Relaxed structures from a DFT study of the gas-phase ligand exchange Cu(acac)2 + AlCl3 → Cu(acac)Cl + Al(acac)Cl2; acac: acetylacetonate

They can include metastable forms and fragments. Learned potentials proposed many of the starting structures.

A free molecule (10 C, 1 Cu, 14 H and 4 O atoms, doublet), relaxed in ωB97X-D3(BJ):
29
pbc="F F F"
Cu -0.001 0.001 0.001
C 1.874 -1.049 3.635
H 2.898 -1.125 3.238
H 1.785 -0.064 4.118
H 1.708 -1.84 4.378
C 0.897 -1.119 2.485
O 1.051 -0.224 1.596
C -0.082 -2.127 2.464
H -0.109 -2.839 3.288
C -1.028 -2.264 1.433
C -2.043 -3.38 1.494
H -1.93 -4.004 2.39
H -1.941 -4.005 0.594
H -3.054 -2.944 1.474
O -1.117 -1.511 0.413
C -1.881 1.055 -3.629
H -2.904 1.132 -3.23
H -1.794 0.071 -4.114
H -1.716 1.847 -4.373
C -0.901 1.123 -2.481
O -1.055 0.228 -1.592
C 0.081 2.127 -2.463
H 0.109 2.839 -3.289
C 1.03 2.261 -1.435
C 2.051 3.373 -1.5
H 1.953 3.999 -0.6
H 1.938 3.997 -2.397
H 3.059 2.932 -1.482
O 1.12 1.509 -0.415

A free molecule (5 C, 1 Cl, 1 Cu, 7 H and 2 O atoms, doublet), relaxed in ωB97X-D3(BJ):
16
pbc="F F F"
Cu 2.013 -1.234 0.886
C 0.616 0.853 -2.425
H 0.812 0.072 -3.175
H -0.332 1.355 -2.653
H 1.443 1.578 -2.486
C 0.619 0.226 -1.056
O 1.705 -0.366 -0.74
C -0.516 0.319 -0.234
H -1.384 0.853 -0.619
C -0.6 -0.234 1.054
C -1.862 -0.083 1.861
H -2.637 0.479 1.325
H -1.621 0.427 2.806
H -2.242 -1.084 2.118
O 0.333 -0.883 1.636
Cl 3.653 -2.278 1.702

A free molecule (1 Al, 5 C, 2 Cl, 7 H and 2 O atoms, singlet), relaxed in ωB97X-D3(BJ):
17
pbc="F F F"
Al 0.041 0.516 -2.259
C 1.35 -2.281 0.444
H 0.925 -3.158 -0.068
H 1.247 -2.398 1.53
H 2.415 -2.23 0.173
C 0.665 -1.048 -0.066
O 0.751 -0.858 -1.334
C -0.015 -0.184 0.805
H -0.035 -0.426 1.866
C -0.67 0.98 0.372
C -1.383 1.873 1.343
H -1.321 1.505 2.374
H -0.947 2.882 1.28
H -2.437 1.955 1.038
O -0.709 1.36 -0.854
Cl 1.569 1.698 -3.082
Cl -1.448 -0.185 -3.563

The products' complex (1 Al, 10 C, 3 Cl, 1 Cu, 14 H and 4 O atoms, doublet), relaxed in ωB97X-D3(BJ):
33
pbc="F F F"
Cu 0.614 1.153 -2.538
C 2.595 -2.03 -4.507
H 1.926 -2.842 -4.837
H 3.516 -2.492 -4.125
H 2.818 -1.377 -5.36
C 1.902 -1.242 -3.424
O 1.449 -0.119 -3.74
C 1.791 -1.84 -2.126
H 2.301 -2.793 -1.978
C 1.04 -1.365 -1.078
C 0.975 -2.137 0.208
H -0.073 -2.366 0.451
H 1.543 -3.073 0.133
H 1.38 -1.519 1.02
O 0.362 -0.234 -1.128
C -3.904 2.207 2.521
H -4.708 1.463 2.407
H -3.864 2.556 3.56
H -4.143 3.049 1.854
C -2.61 1.59 2.071
O -2.587 1.146 0.886
C -1.498 1.521 2.942
H -1.585 1.926 3.949
C -0.298 0.947 2.544
C 0.88 0.874 3.472
H 0.665 1.314 4.454
H 1.173 -0.18 3.598
H 1.731 1.398 3.01
O -0.093 0.441 1.371
Al -1.184 0.354 -0.073
Cl -2.337 -1.379 -0.591
Cl 1.352 2.917 -3.543
Cl -1.134 2.134 -1.403

The reactants' complex (1 Al, 10 C, 3 Cl, 1 Cu, 14 H and 4 O atoms, doublet), relaxed in ωB97X-D3(BJ):
33
pbc="F F F"
Cu -0.32 -0.087 -0.336
C 1.486 -1.375 3.305
H 2.373 -0.793 3.012
H 1 -0.84 4.136
H 1.785 -2.375 3.644
C 0.542 -1.445 2.147
O 0.216 -0.277 1.606
C 0.032 -2.62 1.668
H 0.324 -3.542 2.172
C -0.969 -2.715 0.631
C -1.693 -4.027 0.481
H -2.392 -4.143 1.326
H -0.986 -4.869 0.519
H -2.258 -4.042 -0.46
O -1.297 -1.783 -0.133
C -1.577 1.365 -4.021
H -2.636 1.443 -3.729
H -1.473 0.458 -4.636
H -1.293 2.246 -4.61
C -0.742 1.21 -2.775
O -1.019 0.18 -2.074
C 0.251 2.159 -2.478
H 0.367 3.004 -3.157
C 1.142 2.056 -1.397
C 2.213 3.092 -1.19
H 2.041 3.57 -0.212
H 2.222 3.852 -1.981
H 3.193 2.593 -1.138
O 1.127 1.119 -0.532
Al -0.254 1.306 2.404
Cl 1.462 2.491 2.714
Cl -1.261 0.77 4.19
Cl -1.606 2.02 0.904
